Relaxed structures from a DFT study of an adlayer of EtCp on Mo(110)

They can include metastable forms and reference structures, such as a clean host or a free molecule. Learned potentials proposed many of the starting structures, and made any amorphous part.

A slab (C21H27Mo64), relaxed in rev-vdW-DF2 with the first 32 atoms held:
112
Lattice="10.9074 0 0 -3.6358 10.2836 0 0 0 27.5" pbc="T T F"
Mo 0 0 6
Mo 2.727 0 6
Mo 5.454 0 6
Mo 8.181 0 6
Mo -0.909 2.571 6
Mo 1.818 2.571 6
Mo 4.545 2.571 6
Mo 7.272 2.571 6
Mo -1.818 5.142 6
Mo 0.909 5.142 6
Mo 3.636 5.142 6
Mo 6.363 5.142 6
Mo -2.727 7.713 6
Mo 0 7.713 6
Mo 2.727 7.713 6
Mo 5.454 7.713 6
Mo 0.909 1.285 8.226
Mo 3.636 1.285 8.226
Mo 6.363 1.285 8.226
Mo 9.089 1.285 8.226
Mo 0 3.856 8.226
Mo 2.727 3.856 8.226
Mo 5.454 3.856 8.226
Mo 8.181 3.856 8.226
Mo -0.909 6.427 8.226
Mo 1.818 6.427 8.226
Mo 4.545 6.427 8.226
Mo 7.272 6.427 8.226
Mo -1.818 8.998 8.226
Mo 0.909 8.998 8.226
Mo 3.636 8.998 8.226
Mo 6.363 8.998 8.226
Mo 2.727 0.026 10.417
Mo 9.987 2.575 10.425
Mo -2.711 7.732 10.44
Mo 1.808 10.256 10.445
Mo 10.882 0.017 10.451
Mo 1.792 2.576 10.454
Mo 4.54 2.571 10.481
Mo 7.295 2.571 10.455
Mo 6.374 5.128 10.454
Mo -1.811 5.154 10.503
Mo 0.912 5.154 10.492
Mo 3.645 5.163 10.459
Mo 0.019 7.718 10.456
Mo 2.733 7.702 10.461
Mo 5.475 7.691 10.49
Mo 4.535 10.259 10.484
Mo 0.894 8.997 12.548
Mo 0.923 1.342 12.601
Mo 3.596 1.285 12.598
Mo 5.48 3.835 12.619
Mo 4.56 6.418 12.574
Mo -1.82 9.002 12.568
Mo 3.67 8.97 12.626
Mo 6.261 1.233 12.676
Mo 9.085 1.253 12.722
Mo 8.143 3.764 12.651
Mo -0.014 3.853 12.723
Mo 2.811 3.901 12.677
Mo -0.964 6.442 12.707
Mo 1.795 6.444 12.666
Mo 6.446 8.979 12.713
Mo 7.267 6.38 12.789
C 7.441 0.368 14.527
C 2.312 2.398 14.511
C 6.807 2.628 14.536
C 0.799 2.503 14.59
C 8.328 2.558 14.631
H 1.551 6.918 14.637
C -1.646 8.023 14.64
C -2.892 8.86 14.636
C -2.095 6.607 14.73
C 6.872 7.909 14.726
C 8.699 1.123 14.807
C 6.276 1.257 14.787
C 2.855 3.732 14.85
C 0.479 3.932 14.843
C 1.754 4.674 14.841
H 3.733 9.596 14.884
H 2.802 1.518 14.963
H 6.266 3.441 15.044
C 7.362 6.544 14.977
H 0.237 1.766 15.174
H 8.874 3.286 15.241
H -1.47 5.839 15.201
H 5.924 8.21 15.191
H -0.793 8.363 15.239
H -2.901 9.777 15.235
H 3.788 3.886 15.391
C 1.811 6.073 15.385
H 3.956 6.396 15.36
H 9.378 0.801 15.606
H -0.274 4.196 15.597
H 1.243 10.253 15.78
C 5.342 0.963 15.934
H 4.521 1.698 15.935
H 5.765 5.439 15.923
H 7.381 4.756 16.143
C 6.819 5.703 16.108
H 0.959 6.2 16.082
C 3.112 6.473 16.067
H 3.065 7.518 16.411
H 3.322 5.829 16.935
H 6.857 0.258 17.347
C 6.053 1.008 17.294
H 6.509 1.997 17.464
C 6.944 6.405 17.468
H 6.347 7.329 17.495
H 7.991 6.676 17.674
H 5.348 0.812 18.116
H 6.594 5.752 18.283

A slab (C21H27Mo64), relaxed in rev-vdW-DF2 with the first 32 atoms held:
112
Lattice="10.9074 0 0 -3.6358 10.2836 0 0 0 27.5" pbc="T T F"
Mo 0 0 6
Mo 2.727 0 6
Mo 5.454 0 6
Mo 8.181 0 6
Mo -0.909 2.571 6
Mo 1.818 2.571 6
Mo 4.545 2.571 6
Mo 7.272 2.571 6
Mo -1.818 5.142 6
Mo 0.909 5.142 6
Mo 3.636 5.142 6
Mo 6.363 5.142 6
Mo -2.727 7.713 6
Mo 0 7.713 6
Mo 2.727 7.713 6
Mo 5.454 7.713 6
Mo 0.909 1.285 8.226
Mo 3.636 1.285 8.226
Mo 6.363 1.285 8.226
Mo 9.089 1.285 8.226
Mo 0 3.856 8.226
Mo 2.727 3.856 8.226
Mo 5.454 3.856 8.226
Mo 8.181 3.856 8.226
Mo -0.909 6.427 8.226
Mo 1.818 6.427 8.226
Mo 4.545 6.427 8.226
Mo 7.272 6.427 8.226
Mo -1.818 8.998 8.226
Mo 0.909 8.998 8.226
Mo 3.636 8.998 8.226
Mo 6.363 8.998 8.226
Mo 0.01 0.027 10.423
Mo 7.283 2.562 10.429
Mo 9.978 2.572 10.444
Mo 3.627 5.125 10.425
Mo 0.905 5.166 10.435
Mo -0.028 7.705 10.44
Mo 4.529 10.273 10.449
Mo 1.835 2.562 10.49
Mo 4.572 2.566 10.461
Mo 6.362 5.121 10.49
Mo 9.073 5.161 10.5
Mo -2.731 7.729 10.47
Mo 2.72 7.712 10.479
Mo 5.44 7.708 10.477
Mo -0.909 10.271 10.475
Mo 1.831 10.282 10.503
Mo 6.331 1.203 12.646
Mo 0.891 1.317 12.598
Mo 9.107 1.369 12.608
Mo 5.427 3.845 12.59
Mo 2.756 3.884 12.579
Mo -0.943 6.406 12.622
Mo 1.83 6.409 12.569
Mo 4.529 6.491 12.642
Mo 0.873 8.921 12.611
Mo -1.83 9.009 12.633
Mo 6.363 9.071 12.551
Mo 0.042 3.897 12.654
Mo 3.623 1.305 12.783
Mo 8.129 3.854 12.777
Mo 7.223 6.44 12.781
Mo 3.706 9.023 12.83
C -0.473 2.339 14.516
C 8.912 2.404 14.648
C 5.284 1.241 14.691
C -1.11 4.593 14.685
C 5.554 6.414 14.749
C 4.661 7.629 14.692
C 6.948 8.328 14.671
C 5.541 8.831 14.67
C 0.006 9.852 14.664
C 2.372 10.184 14.668
C 0.052 3.703 14.787
C 1.297 9.131 14.755
C 3.84 1.006 14.9
C 8.55 3.823 14.882
C 6.949 6.871 14.892
H 0.076 1.503 14.993
H -1.04 5.633 15.052
H 7.726 8.939 15.146
H -0.897 9.363 15.063
H 8.371 1.646 15.229
H 5.744 2.083 15.221
H 5.611 4.296 15.181
H 4.011 5.034 15.325
H 2.037 7.167 15.345
H 5.307 9.692 15.304
H 2.087 3.375 15.37
H 3.823 7.615 15.393
H 3.2 10.113 15.39
C 5.078 5.204 15.539
H 3.254 1.552 15.644
H 7.811 4.113 15.633
H 1.506 5.027 15.61
H 7.635 6.407 15.608
C 1.214 3.967 15.71
H 0.341 7.473 15.668
C 1.339 7.947 15.704
C 5.28 5.341 17.055
C 0.903 3.65 17.18
C 1.674 8.32 17.154
H 2.691 8.733 17.24
H 0.646 2.588 17.311
H 6.343 5.442 17.32
H 4.754 6.232 17.436
H 0.051 4.248 17.537
H 0.973 9.079 17.534
H 4.881 4.46 17.581
H 1.77 3.872 17.822
H 1.614 7.437 17.81

A slab (C21H27Mo64), relaxed in rev-vdW-DF2 with the first 32 atoms held:
112
Lattice="10.9074 0 0 -3.6358 10.2836 0 0 0 27.5" pbc="T T F"
Mo 0 0 6
Mo 2.727 0 6
Mo 5.454 0 6
Mo 8.181 0 6
Mo -0.909 2.571 6
Mo 1.818 2.571 6
Mo 4.545 2.571 6
Mo 7.272 2.571 6
Mo -1.818 5.142 6
Mo 0.909 5.142 6
Mo 3.636 5.142 6
Mo 6.363 5.142 6
Mo -2.727 7.713 6
Mo 0 7.713 6
Mo 2.727 7.713 6
Mo 5.454 7.713 6
Mo 0.909 1.285 8.226
Mo 3.636 1.285 8.226
Mo 6.363 1.285 8.226
Mo 9.089 1.285 8.226
Mo 0 3.856 8.226
Mo 2.727 3.856 8.226
Mo 5.454 3.856 8.226
Mo 8.181 3.856 8.226
Mo -0.909 6.427 8.226
Mo 1.818 6.427 8.226
Mo 4.545 6.427 8.226
Mo 7.272 6.427 8.226
Mo -1.818 8.998 8.226
Mo 0.909 8.998 8.226
Mo 3.636 8.998 8.226
Mo 6.363 8.998 8.226
Mo 10.897 0.017 10.446
Mo 7.277 2.566 10.426
Mo 3.638 5.118 10.428
Mo 0.919 5.167 10.45
Mo 1.817 2.572 10.483
Mo 4.572 2.574 10.452
Mo 9.976 2.572 10.454
Mo 6.383 5.129 10.463
Mo -1.808 5.162 10.479
Mo 0 7.715 10.453
Mo 2.718 7.699 10.464
Mo 5.437 7.69 10.453
Mo 8.172 7.733 10.477
Mo -0.921 10.261 10.453
Mo 1.813 10.264 10.489
Mo 4.533 10.275 10.493
Mo 0.883 1.313 12.615
Mo 9.125 1.387 12.639
Mo 5.426 3.795 12.624
Mo 2.771 3.859 12.612
Mo 1.838 6.444 12.566
Mo 4.56 6.447 12.624
Mo -0.928 6.452 12.624
Mo -1.816 9.006 12.56
Mo 0.956 8.979 12.64
Mo 3.541 1.243 12.673
Mo 6.375 1.28 12.725
Mo 0.099 3.909 12.684
Mo 8.174 3.888 12.719
Mo 7.196 6.432 12.696
Mo 3.704 8.968 12.72
Mo 6.388 9.056 12.713
C 4.721 0.405 14.527
C -0.496 2.482 14.545
C 4.077 2.666 14.524
C -1.12 4.75 14.52
C 5.595 2.596 14.616
C 8.896 2.568 14.632
C 5.752 6.662 14.645
C 4.487 7.497 14.688
C 4.957 8.916 14.725
C 5.971 1.17 14.807
C 3.548 1.288 14.782
C 0.044 3.856 14.794
C 8.53 4.002 14.805
C 6.892 7.605 14.751
H -1.038 5.801 14.886
C 6.399 8.955 14.925
H 1.019 9.639 14.899
H 3.563 3.496 15.038
H 0.006 1.659 15.075
H 8.346 1.836 15.23
H 6.137 3.336 15.214
H 7.861 7.316 15.17
H 4.337 9.703 15.17
H 5.764 5.75 15.255
H 2.467 7.574 15.445
H 3.223 5.983 15.518
H 6.928 9.734 15.475
H 6.629 0.868 15.629
H 7.85 4.333 15.598
C 3.418 7.058 15.678
H -1.326 10.164 15.792
C 2.621 0.935 15.918
H 1.704 1.539 15.867
H 1.875 3.647 15.925
H 1.179 5.269 15.899
C 0.923 4.198 15.971
C 3.803 7.306 17.142
C 3.274 1.13 17.294
C 0.243 3.917 17.319
H 3.947 8.38 17.34
H 4.18 0.513 17.393
H 3.567 2.181 17.444
H 0.007 2.847 17.429
H -0.699 4.478 17.412
H 4.742 6.791 17.398
H 3.018 6.94 17.822
H 2.582 0.853 18.103
H 0.897 4.207 18.156

A slab (C28H36Mo64), relaxed in rev-vdW-DF2 with the first 32 atoms held:
128
Lattice="10.9074 0 0 -3.6358 10.2836 0 0 0 27.5" pbc="T T F"
Mo 0 0 6
Mo 2.727 0 6
Mo 5.454 0 6
Mo 8.181 0 6
Mo -0.909 2.571 6
Mo 1.818 2.571 6
Mo 4.545 2.571 6
Mo 7.272 2.571 6
Mo -1.818 5.142 6
Mo 0.909 5.142 6
Mo 3.636 5.142 6
Mo 6.363 5.142 6
Mo -2.727 7.713 6
Mo 0 7.713 6
Mo 2.727 7.713 6
Mo 5.454 7.713 6
Mo 0.909 1.285 8.226
Mo 3.636 1.285 8.226
Mo 6.363 1.285 8.226
Mo 9.089 1.285 8.226
Mo 0 3.856 8.226
Mo 2.727 3.856 8.226
Mo 5.454 3.856 8.226
Mo 8.181 3.856 8.226
Mo -0.909 6.427 8.226
Mo 1.818 6.427 8.226
Mo 4.545 6.427 8.226
Mo 7.272 6.427 8.226
Mo -1.818 8.998 8.226
Mo 0.909 8.998 8.226
Mo 3.636 8.998 8.226
Mo 6.363 8.998 8.226
Mo 1.811 2.556 10.434
Mo 9.977 2.555 10.439
Mo 9.091 5.128 10.415
Mo -0.007 7.699 10.435
Mo 8.158 7.697 10.44
Mo 7.274 10.269 10.415
Mo 5.445 0.014 10.476
Mo 8.187 0.014 10.484
Mo 4.521 2.581 10.477
Mo 7.242 2.573 10.465
Mo 0.925 5.12 10.462
Mo 3.627 5.155 10.477
Mo 6.369 5.156 10.484
Mo 2.704 7.722 10.476
Mo 5.424 7.715 10.466
Mo -0.893 10.262 10.462
Mo 0.94 1.294 12.543
Mo -0.877 6.437 12.543
Mo 9.044 1.279 12.63
Mo 0.016 3.823 12.644
Mo 7.224 6.421 12.63
Mo -1.802 8.964 12.649
Mo 3.558 1.402 12.728
Mo 6.387 1.407 12.656
Mo 5.432 3.923 12.727
Mo 8.299 3.905 12.658
Mo 1.739 6.545 12.728
Mo 4.567 6.548 12.655
Mo 6.481 9.047 12.66
Mo 0.911 9.143 12.747
Mo 3.613 9.065 12.726
Mo 2.727 3.999 12.751
C 7.614 2.325 14.535
C 5.787 7.462 14.536
C 2.003 1.597 14.588
C 0.673 2.268 14.568
C 6.126 2.567 14.605
C 7.22 4.656 14.56
C 0.182 6.742 14.587
C -1.15 7.408 14.569
C 4.299 7.708 14.604
C 5.399 9.794 14.564
C 3.03 2.665 14.687
C 0.949 3.706 14.662
C 1.204 7.814 14.685
C -0.883 8.846 14.672
C 8.281 3.643 14.8
C 5.899 4.021 14.797
C 6.457 8.778 14.804
C 4.076 9.162 14.796
C 2.371 3.971 14.927
C 0.54 9.117 14.926
H 9.257 0.47 15.04
H 7.44 5.617 15.034
H 0.203 4.342 15.129
H -1.631 9.474 15.145
H 7.956 1.529 15.2
H -0.129 1.822 15.162
H 5.535 1.87 15.2
H 6.125 6.664 15.2
H -1.953 6.956 15.158
H 3.705 7.011 15.195
H 2.093 0.757 15.271
H 3.933 2.472 15.26
H 0.276 5.904 15.273
H 2.108 7.626 15.259
H 5.233 4.388 15.578
H 3.408 9.53 15.575
H 5.566 0.027 16.101
C 9.005 3.812 16.124
C 2.719 4.8 16.146
H 3.759 5.157 16.113
C 7.176 8.942 16.131
C 0.893 9.948 16.143
H 3.896 0.565 16.167
H -1.088 3.08 16.233
H -1.442 4.815 16.163
H 2.091 5.704 16.163
H 7.989 8.208 16.241
H -3.27 9.945 16.175
H 7.573 2.679 17.337
C 8.064 3.665 17.332
H 7.274 4.431 17.325
H 5.738 7.807 17.335
C 6.23 8.793 17.335
H 5.441 9.56 17.327
C 0.681 9.167 17.449
H 3.148 3.141 17.51
H 1.449 3.666 17.516
C 2.49 4.022 17.451
H 1.349 8.293 17.504
H -0.356 8.8 17.52
H 8.628 3.766 18.271
H 2.689 4.654 18.331
H 6.791 8.89 18.277
H 0.879 9.801 18.327

A slab (C28H36Mo64), relaxed in rev-vdW-DF2 with the first 32 atoms held:
128
Lattice="10.9074 0 0 -3.6358 10.2836 0 0 0 27.5" pbc="T T F"
Mo 0 0 6
Mo 2.727 0 6
Mo 5.454 0 6
Mo 8.181 0 6
Mo -0.909 2.571 6
Mo 1.818 2.571 6
Mo 4.545 2.571 6
Mo 7.272 2.571 6
Mo -1.818 5.142 6
Mo 0.909 5.142 6
Mo 3.636 5.142 6
Mo 6.363 5.142 6
Mo -2.727 7.713 6
Mo 0 7.713 6
Mo 2.727 7.713 6
Mo 5.454 7.713 6
Mo 0.909 1.285 8.226
Mo 3.636 1.285 8.226
Mo 6.363 1.285 8.226
Mo 9.089 1.285 8.226
Mo 0 3.856 8.226
Mo 2.727 3.856 8.226
Mo 5.454 3.856 8.226
Mo 8.181 3.856 8.226
Mo -0.909 6.427 8.226
Mo 1.818 6.427 8.226
Mo 4.545 6.427 8.226
Mo 7.272 6.427 8.226
Mo -1.818 8.998 8.226
Mo 0.909 8.998 8.226
Mo 3.636 8.998 8.226
Mo 6.363 8.998 8.226
Mo 0.008 0.011 10.437
Mo 7.275 2.549 10.431
Mo 1.842 2.557 10.422
Mo 3.633 5.128 10.429
Mo 0.005 7.694 10.423
Mo 5.474 7.696 10.441
Mo 1.803 10.277 10.428
Mo 4.54 2.573 10.467
Mo 9.989 2.583 10.483
Mo 0.923 5.123 10.455
Mo 6.382 5.12 10.503
Mo 9.056 5.151 10.458
Mo 2.715 7.723 10.462
Mo 8.173 7.713 10.499
Mo -0.895 10.264 10.482
Mo 4.56 10.252 10.451
Mo 0.006 3.881 12.533
Mo 3.658 9.003 12.55
Mo 6.383 1.26 12.6
Mo 5.516 3.876 12.629
Mo -0.883 6.406 12.639
Mo 1.857 6.423 12.647
Mo 4.606 6.44 12.576
Mo -1.807 9.04 12.573
Mo 0.956 1.294 12.701
Mo 3.675 1.308 12.669
Mo 9.097 1.29 12.65
Mo 2.755 3.876 12.744
Mo 6.394 9.043 12.713
Mo 8.181 3.874 12.843
Mo 7.289 6.458 12.814
Mo 0.932 8.982 12.77
C 4.929 8.168 14.41
C 1.087 3.126 14.546
C 7.663 1.22 14.627
C 8.739 2.24 14.649
C 5.353 6.726 14.612
C -0.6 8.372 14.553
C 2.473 1.276 14.702
C 6.396 1.933 14.714
C 3.31 2.495 14.656
C 6.71 3.391 14.703
C 0.521 6.337 14.658
C -0.806 6.917 14.735
C 1.512 7.437 14.659
C 1.073 1.667 14.807
H 0.186 3.689 14.847
H 3.917 8.478 14.752
C 2.446 3.688 14.856
C 0.813 8.734 14.89
H -1.415 9.034 14.877
C 8.167 3.572 14.985
C 6.039 9.001 14.951
H 9.7 2.005 15.107
H 4.688 6.029 15.143
C 6.75 6.792 15.092
H 7.759 0.276 15.158
H 2.83 0.388 15.208
H 4.259 2.515 15.182
H 6.015 4.094 15.186
H 0.732 5.402 15.157
H 2.474 7.289 15.16
H 5.635 1.512 15.367
H -1.564 6.493 15.385
C 7.044 8.138 15.448
H 5.89 9.985 15.392
H 0.404 1.185 15.525
H 7.175 5.954 15.633
C 2.762 4.44 16.142
H 2.394 5.475 16.142
C 1.233 9.473 16.145
H 2.325 9.635 16.101
H 4.418 0.192 16.204
H 3.862 4.512 16.221
H -1.112 4.141 16.266
C 8.692 4.133 16.297
H 8.401 5.177 16.473
H -2.639 9.597 16.468
C -2.984 8.557 16.592
H -2.094 7.922 16.681
H 8.546 2.249 17.403
H 2.601 2.685 17.442
H 1.126 3.675 17.379
C 2.227 3.72 17.389
H 1.338 7.699 17.425
C 0.895 8.707 17.434
C 8.229 3.299 17.501
H 7.131 3.309 17.587
H -0.193 8.593 17.555
C 7.114 8.459 17.9
H 6.229 9.112 17.869
H 6.767 7.428 18.069
H 2.534 4.243 18.308
H 1.278 9.24 18.318
H 8.648 3.696 18.439
H 7.735 8.758 18.757

A slab (C28H36Mo64), relaxed in rev-vdW-DF2 with the first 32 atoms held:
128
Lattice="10.9074 0 0 -3.6358 10.2836 0 0 0 27.5" pbc="T T F"
Mo 0 0 6
Mo 2.727 0 6
Mo 5.454 0 6
Mo 8.181 0 6
Mo -0.909 2.571 6
Mo 1.818 2.571 6
Mo 4.545 2.571 6
Mo 7.272 2.571 6
Mo -1.818 5.142 6
Mo 0.909 5.142 6
Mo 3.636 5.142 6
Mo 6.363 5.142 6
Mo -2.727 7.713 6
Mo 0 7.713 6
Mo 2.727 7.713 6
Mo 5.454 7.713 6
Mo 0.909 1.285 8.226
Mo 3.636 1.285 8.226
Mo 6.363 1.285 8.226
Mo 9.089 1.285 8.226
Mo 0 3.856 8.226
Mo 2.727 3.856 8.226
Mo 5.454 3.856 8.226
Mo 8.181 3.856 8.226
Mo -0.909 6.427 8.226
Mo 1.818 6.427 8.226
Mo 4.545 6.427 8.226
Mo 7.272 6.427 8.226
Mo -1.818 8.998 8.226
Mo 0.909 8.998 8.226
Mo 3.636 8.998 8.226
Mo 6.363 8.998 8.226
Mo 5.447 0.003 10.408
Mo 1.801 2.584 10.425
Mo -1.815 5.151 10.44
Mo -0.008 7.726 10.431
Mo -3.628 10.272 10.44
Mo 8.193 0.005 10.46
Mo 4.515 2.574 10.461
Mo 7.236 2.577 10.45
Mo 9.982 2.56 10.458
Mo 0.915 5.138 10.475
Mo 3.654 5.116 10.463
Mo 6.362 5.161 10.496
Mo 2.727 7.71 10.474
Mo 5.443 7.713 10.468
Mo 8.171 7.721 10.466
Mo -0.906 10.282 10.473
Mo 3.637 1.282 12.544
Mo 0.884 1.27 12.642
Mo 9.062 1.32 12.561
Mo 6.367 1.364 12.631
Mo 1.891 6.403 12.565
Mo 7.235 6.417 12.616
Mo 3.583 9.082 12.553
Mo -0.008 3.86 12.666
Mo 5.384 3.91 12.716
Mo 8.258 3.889 12.717
Mo -0.889 6.455 12.679
Mo -1.847 8.976 12.684
Mo 0.913 9.027 12.741
Mo 6.362 8.974 12.682
Mo 2.686 3.838 12.835
Mo 4.531 6.515 12.774
C 7.575 2.391 14.499
C 6.984 4.683 14.484
C 0.763 7.154 14.548
C 4.672 8.45 14.461
H 3.737 9.13 14.518
C 2.486 1.972 14.581
C 6.047 2.51 14.595
C 0.204 2.422 14.653
C 0.952 3.716 14.684
C -1.468 7.779 14.725
C -0.633 9 14.704
C 1.16 1.336 14.767
C 8.124 3.759 14.829
C 5.73 3.945 14.773
C -0.59 6.626 14.8
H 3.383 1.434 14.937
C 2.389 3.421 14.943
H 7.047 5.714 14.893
H 1.635 6.538 14.86
C 0.793 8.616 14.852
C 5.881 9.115 14.987
H 5.968 10.204 15.03
H 8.044 1.563 15.052
H -0.789 2.315 15.082
H 5.482 1.791 15.199
H 0.532 4.572 15.211
C 4.571 7.165 15.176
H -2.468 7.763 15.159
H -0.971 9.888 15.232
H 3.619 6.652 15.319
H 0.961 0.46 15.385
H -0.813 5.772 15.429
H 5.014 4.326 15.485
C 6.376 8.295 16.048
H 2.584 8.781 16.044
C 1.537 9.12 16.074
H 1.565 10.224 16.063
C 8.714 4.008 16.218
C 5.597 7.151 16.186
H -1.109 3.825 16.268
C 2.905 3.833 16.313
H 3.069 4.924 16.357
H 3.879 3.353 16.494
H 8.571 5.077 16.453
H 7.186 8.574 16.727
H 5.584 5.182 17.094
H 8.267 2.11 17.223
C 8.041 3.183 17.325
H 6.947 3.298 17.307
H 1.776 2.335 17.443
H 1.006 3.938 17.414
C 5.679 6.24 17.378
H 0.883 7.534 17.431
C 0.904 8.635 17.388
C 1.975 3.418 17.464
H -0.132 8.994 17.492
H 6.675 6.346 17.842
H 3.591 6.483 17.991
H 8.402 3.506 18.314
H 1.478 8.995 18.256
H 2.434 3.66 18.435
C 4.6 6.576 18.421
H 4.713 7.61 18.778
H 4.663 5.9 19.287

A slab (C28H36Mo64), relaxed in rev-vdW-DF2 with the first 32 atoms held:
128
Lattice="10.9074 0 0 -3.6358 10.2836 0 0 0 27.5" pbc="T T F"
Mo 0 0 6
Mo 2.727 0 6
Mo 5.454 0 6
Mo 8.181 0 6
Mo -0.909 2.571 6
Mo 1.818 2.571 6
Mo 4.545 2.571 6
Mo 7.272 2.571 6
Mo -1.818 5.142 6
Mo 0.909 5.142 6
Mo 3.636 5.142 6
Mo 6.363 5.142 6
Mo -2.727 7.713 6
Mo 0 7.713 6
Mo 2.727 7.713 6
Mo 5.454 7.713 6
Mo 0.909 1.285 8.226
Mo 3.636 1.285 8.226
Mo 6.363 1.285 8.226
Mo 9.089 1.285 8.226
Mo 0 3.856 8.226
Mo 2.727 3.856 8.226
Mo 5.454 3.856 8.226
Mo 8.181 3.856 8.226
Mo -0.909 6.427 8.226
Mo 1.818 6.427 8.226
Mo 4.545 6.427 8.226
Mo 7.272 6.427 8.226
Mo -1.818 8.998 8.226
Mo 0.909 8.998 8.226
Mo 3.636 8.998 8.226
Mo 6.363 8.998 8.226
Mo -0.889 2.556 10.435
Mo 1.837 2.559 10.426
Mo 7.281 2.57 10.428
Mo 3.644 5.133 10.43
Mo 9.075 5.145 10.396
Mo -0.002 7.736 10.447
Mo 2.722 0.007 10.457
Mo 5.444 0.017 10.451
Mo 8.173 0.005 10.487
Mo 4.553 2.574 10.491
Mo 0.931 5.141 10.47
Mo 6.345 5.155 10.473
Mo 2.745 7.695 10.471
Mo 5.45 7.714 10.47
Mo 8.17 7.702 10.489
Mo -3.622 10.273 10.473
Mo -0.024 3.853 12.516
Mo 8.203 3.834 12.592
Mo 5.423 3.887 12.593
Mo 1.815 6.431 12.586
Mo 7.286 6.439 12.628
Mo 0.881 8.961 12.622
Mo 3.581 9.01 12.577
Mo 0.886 1.277 12.708
Mo 3.59 1.304 12.684
Mo 9.04 1.303 12.692
Mo 2.731 3.881 12.742
Mo -0.885 6.313 12.674
Mo 4.594 6.427 12.729
Mo -1.851 8.984 12.747
Mo 6.347 8.961 12.701
Mo 6.317 1.281 12.807
C 0.357 7.311 14.448
C 0.955 3.157 14.498
C -2.006 7.199 14.501
C 4.751 8.285 14.457
C 6.274 2.997 14.591
C -0.201 8.719 14.596
H 3.797 8.917 14.564
C 2.276 1.285 14.749
C 7.887 1.341 14.717
C 3.148 2.466 14.671
C 8.587 2.647 14.69
C 7.57 3.697 14.701
C 0.881 1.71 14.812
C 2.312 3.688 14.827
H 0.098 3.808 14.751
C -0.778 6.372 14.774
C -1.664 8.607 14.815
C 6.429 1.553 14.944
H 7.946 6.814 14.906
H 5.393 3.552 14.953
H 1.306 7.072 14.966
H 3.635 6.468 15.144
C 4.617 6.936 15.054
C 5.971 8.848 15.061
H 6.253 9.9 15.063
H 8.339 0.502 15.242
H 4.086 2.44 15.209
H 9.522 2.773 15.23
H 0.356 9.462 15.177
H 2.612 0.42 15.305
H 7.659 4.592 15.316
H 0.176 1.275 15.526
H -2.192 9.166 15.587
H 2.34 9.121 15.937
C 2.547 4.458 16.108
H 2.031 5.432 16.091
C -0.758 5.646 16.102
C 5.627 6.796 16.069
C 6.413 7.941 16.06
H 4.72 1.017 16.18
C 5.819 1.002 16.233
H 3.619 4.685 16.173
H -1.656 5.016 16.196
H 0.099 4.966 16.159
H 5.5 4.734 16.711
H 7.243 8.119 16.744
C 2.616 9.888 16.677
H 3.7 9.814 16.848
H 6.083 1.715 17.043
C 5.763 5.725 17.113
H 1.066 3.395 17.335
C -0.685 6.597 17.307
H 0.223 7.22 17.268
H -1.552 7.273 17.343
H 2.711 2.737 17.445
C 2.132 3.671 17.361
H 6.821 5.654 17.422
H 2.116 9.63 17.623
H 3.85 6.153 18.082
H -0.661 6.023 18.247
H 2.307 4.261 18.273
C 4.908 6.027 18.355
H 5.24 6.961 18.829
H 4.98 5.216 19.096
